Relaxed structures from a DFT study of Mo substituting for Si at the (110) twin boundary in MnP-type NiSi

They can include metastable forms and reference structures, such as a clean host or a free molecule. Learned potentials proposed many of the starting structures, and made any amorphous part.

A slab (1 Mo, 72 Ni and 71 Si atoms), relaxed in r2SCAN with the first 24 atoms held:
144
Lattice="5.5689 6.1081 0 -5.5689 6.1081 0 0 0 37.12" pbc="T T F"
Si -1.821 2.359 17.306
Si -1.821 8.467 17.306
Ni 0.339 1.717 17.931
Ni -2.386 4.613 17.909
Ni 3.183 4.613 17.909
Ni 0.339 7.825 17.931
Si 1.032 3.9 18.268
Si 1.032 10.008 18.268
Si -3.737 6.305 18.835
Si 1.832 6.305 18.835
Ni -0.304 5.476 19.248
Ni -3.089 8.527 19.225
Ni 2.48 8.527 19.225
Ni -0.304 11.584 19.248
Si -0.96 3.261 19.644
Si -0.96 9.369 19.644
Si -1.754 6.962 20.218
Si 3.815 6.962 20.218
Ni -2.452 4.786 20.535
Ni 3.117 4.786 20.535
Ni 0.395 1.574 20.56
Ni 0.395 7.682 20.56
Si -4.607 5.432 21.175
Si 0.962 5.431 21.175
Si -1.678 5.716 6.491
Si 3.89 5.716 6.492
Ni 0.267 0.666 6.888
Ni -2.466 3.628 6.943
Ni 3.103 3.628 6.943
Ni 0.267 6.774 6.889
Si 0.972 2.784 7.089
Si 0.972 8.892 7.089
Si -3.855 5.219 7.542
Si 1.714 5.219 7.543
Ni -3.097 7.356 8.021
Ni 2.472 7.356 8.02
Ni -0.347 4.449 8.071
Ni -0.347 10.557 8.071
Si -0.967 6.74 8.692
Si 4.603 6.74 8.692
Si -1.859 2.969 8.978
Si -1.859 9.077 8.978
Ni 0.361 2.301 9.464
Ni -2.452 5.244 9.475
Ni 3.117 5.244 9.476
Ni 0.361 8.409 9.463
Si 0.935 4.536 9.974
Si 0.935 10.644 9.973
Si -3.68 6.994 10.336
Si 1.889 6.993 10.336
Ni 2.45 3.13 10.918
Ni -0.332 6.241 10.873
Ni 5.237 6.242 10.873
Ni 2.45 9.238 10.917
Si -0.926 2.395 11.379
Si -0.926 8.503 11.379
Si -1.858 4.844 11.763
Si 3.712 4.845 11.763
Ni 0.348 4.105 12.252
Ni -2.437 7.095 12.316
Ni 3.131 7.095 12.317
Ni 0.348 10.213 12.25
Si -4.627 6.37 12.77
Si 0.942 6.371 12.77
Si 1.857 2.697 13.176
Si 1.857 8.806 13.176
Ni -0.329 1.974 13.664
Ni -3.115 4.959 13.699
Ni 2.454 4.958 13.697
Ni -0.328 8.083 13.665
Si -0.923 10.341 14.15
Si -0.924 4.232 14.152
Si -1.835 6.659 14.597
Si 3.734 6.658 14.597
Ni -5.216 5.937 15.037
Ni 0.353 5.937 15.036
Ni -2.43 2.812 15.075
Ni -2.431 8.92 15.074
Si 0.942 2.057 15.607
Si 0.942 8.164 15.609
Si -3.679 4.533 15.967
Si 1.891 4.533 15.966
Ni -0.319 3.792 16.381
Ni -0.32 9.9 16.377
Ni -3.122 6.759 16.514
Ni 2.447 6.76 16.513
Si -0.886 6.077 16.999
Si 4.682 6.077 16.999
Si 1.894 3.034 21.485
Si 1.898 9.147 21.457
Ni -0.344 9.83 21.927
Ni -0.342 3.721 21.966
Ni -3.11 6.862 22.134
Ni 2.469 6.859 22.083
Si -0.874 1.484 22.514
Si -0.906 7.617 22.527
Si 3.73 5.12 22.841
Si -1.838 5.136 22.866
Ni -2.418 2.905 23.41
Ni -5.191 5.881 23.423
Ni 0.334 5.882 23.406
Ni -2.449 9.02 23.457
Si 0.977 9.724 23.814
Si 0.93 3.636 23.897
Si 1.839 7.317 24.258
Si -3.687 7.327 24.412
Ni -0.324 1.941 24.776
Ni -3.082 5.085 24.799
Ni 2.448 5.051 24.774
Ni -0.363 8.049 24.787
Si 4.633 5.756 25.247
Si -0.921 5.791 25.369
Si -1.854 3.355 25.674
Si -1.961 9.461 25.745
Ni 0.384 10.23 25.954
Ni 3.155 7.146 26.103
Ni 0.339 4.058 26.212
Ni -2.443 7.17 26.389
Si 1.063 7.725 26.571
Si 0.84 1.769 26.803
Si 2.008 5.358 27.195
Si -3.833 5.468 27.236
Ni 5.127 6.103 27.49
Ni 2.306 9.361 27.481
Ni -0.193 6.166 27.584
Ni 2.345 3.124 27.795
Mo -0.643 8.895 27.782
Si -1.17 4.067 28.067
Si 3.592 7.592 28.266
Si -2.044 6.85 28.753
Ni 0.009 2.285 28.973
Ni 3.317 5.126 29.12
Ni -3.131 4.942 29.439
Si 1.77 8.773 29.709
Si -5.345 6.23 29.753
Ni 0.032 10.162 29.788
Si 1.431 3.749 29.909
Ni -0.48 5.096 29.946
Ni -0.141 7.566 29.947
Si -1.891 9.082 30.043
Si 1.563 6.169 30.143
Ni -3.578 7.616 30.209
Ni 3.55 7.301 30.401
Si -1.63 3.383 30.69

A slab (72 Ni and 72 Si atoms), relaxed in r2SCAN with the first 24 atoms held:
144
Lattice="5.5689 6.1081 0 -5.5689 6.1081 0 0 0 37.12" pbc="T T F"
Si -1.821 2.359 17.306
Si -1.821 8.467 17.306
Ni 0.339 1.717 17.931
Ni -2.386 4.613 17.909
Ni 3.183 4.613 17.909
Ni 0.339 7.825 17.931
Si 1.032 3.9 18.268
Si 1.032 10.008 18.268
Si -3.737 6.305 18.835
Si 1.832 6.305 18.835
Ni -0.304 5.476 19.248
Ni -3.089 8.527 19.225
Ni 2.48 8.527 19.225
Ni -0.304 11.584 19.248
Si -0.96 3.261 19.644
Si -0.96 9.369 19.644
Si -1.754 6.962 20.218
Si 3.815 6.962 20.218
Ni -2.452 4.786 20.535
Ni 3.117 4.786 20.535
Ni 0.395 1.574 20.56
Ni 0.395 7.682 20.56
Si -4.607 5.432 21.175
Si 0.962 5.431 21.175
Si -1.678 5.717 6.492
Si 3.891 5.717 6.491
Ni 0.267 0.667 6.888
Ni -2.466 3.629 6.942
Ni 3.103 3.628 6.942
Ni 0.267 6.775 6.888
Si 0.973 2.784 7.088
Si 0.972 8.893 7.088
Si -3.855 5.22 7.542
Si 1.714 5.22 7.542
Ni -3.097 7.357 8.02
Ni 2.472 7.357 8.02
Ni -0.347 4.449 8.07
Ni -0.347 10.558 8.071
Si -0.966 6.741 8.692
Si 4.603 6.741 8.691
Si -1.859 2.97 8.978
Si -1.859 9.078 8.978
Ni 0.361 2.301 9.463
Ni -2.452 5.245 9.475
Ni 3.117 5.245 9.475
Ni 0.361 8.409 9.463
Si 0.935 4.537 9.973
Si 0.935 10.645 9.973
Si -3.68 6.994 10.336
Si 1.889 6.994 10.335
Ni 2.45 3.131 10.918
Ni -0.332 6.242 10.873
Ni 5.237 6.242 10.872
Ni 2.45 9.239 10.918
Si -0.926 2.395 11.378
Si -0.925 8.503 11.378
Si -1.857 4.845 11.762
Si 3.712 4.845 11.762
Ni 0.348 4.105 12.251
Ni -2.437 7.096 12.316
Ni 3.131 7.095 12.316
Ni 0.348 10.213 12.251
Si -4.626 6.37 12.77
Si 0.942 6.371 12.77
Si 1.857 2.698 13.176
Si 1.857 8.806 13.176
Ni -0.328 1.975 13.664
Ni -3.115 4.959 13.698
Ni 2.454 4.959 13.697
Ni -0.328 8.083 13.665
Si -0.923 4.233 14.151
Si -0.923 10.341 14.151
Si -1.835 6.658 14.597
Si 3.734 6.658 14.596
Ni -5.215 5.937 15.036
Ni 0.354 5.937 15.036
Ni -2.43 2.812 15.074
Ni -2.43 8.92 15.073
Si 0.942 2.057 15.608
Si 0.942 8.165 15.608
Si -3.678 4.533 15.966
Si 1.892 4.533 15.965
Ni -0.319 3.792 16.381
Ni -0.319 9.899 16.379
Ni -3.122 6.76 16.513
Ni 2.447 6.76 16.513
Si -0.887 6.077 16.999
Si 4.683 6.076 16.999
Si 1.899 3.034 21.475
Si 1.893 9.145 21.468
Ni -0.337 3.72 21.971
Ni -0.341 9.828 21.954
Ni -3.104 6.86 22.115
Ni 2.465 6.86 22.102
Si -0.887 1.489 22.508
Si -0.899 7.603 22.503
Si -1.846 5.125 22.876
Si 3.739 5.133 22.864
Ni -2.435 2.898 23.422
Ni -5.201 5.883 23.409
Ni 0.343 5.879 23.4
Ni -2.431 9.017 23.437
Si 0.967 3.633 23.886
Si 0.944 9.733 23.872
Si 1.832 7.313 24.315
Si -3.688 7.304 24.352
Ni -0.362 8.043 24.75
Ni -0.298 1.927 24.756
Ni -3.112 5.049 24.814
Ni 2.464 5.064 24.797
Si -0.906 5.799 25.346
Si 4.653 5.774 25.307
Si -1.793 3.359 25.631
Si -1.913 9.414 25.74
Ni 0.317 10.156 26.134
Ni 0.367 4.071 26.16
Ni 3.153 7.193 26.161
Ni -2.444 7.162 26.276
Si 0.921 1.789 26.736
Si 0.923 7.941 26.682
Si 1.913 5.477 27.1
Si -3.754 5.442 27.162
Ni 2.458 9.333 27.424
Ni 5.223 6.163 27.607
Ni -0.209 6.262 27.579
Ni 2.407 3.242 27.704
Si -1.088 4.102 28.016
Si -0.985 9.97 28.011
Si 3.715 7.669 28.38
Si -2.17 6.842 28.585
Ni 0.2 2.38 28.872
Ni 3.163 5.397 29.011
Ni -3.057 4.873 29.329
Ni -0.572 8.147 29.508
Si -4.657 6.472 29.646
Si 1.154 6.482 29.564
Si 1.56 8.976 29.634
Si 1.367 4.052 29.873
Ni -0.644 5.256 29.892
Ni 0.018 10.607 29.886
Ni -3.21 8.144 30.059
Ni 3.009 7.463 30.433
Si -1.628 3.374 30.552
Si -1.859 9.776 30.613
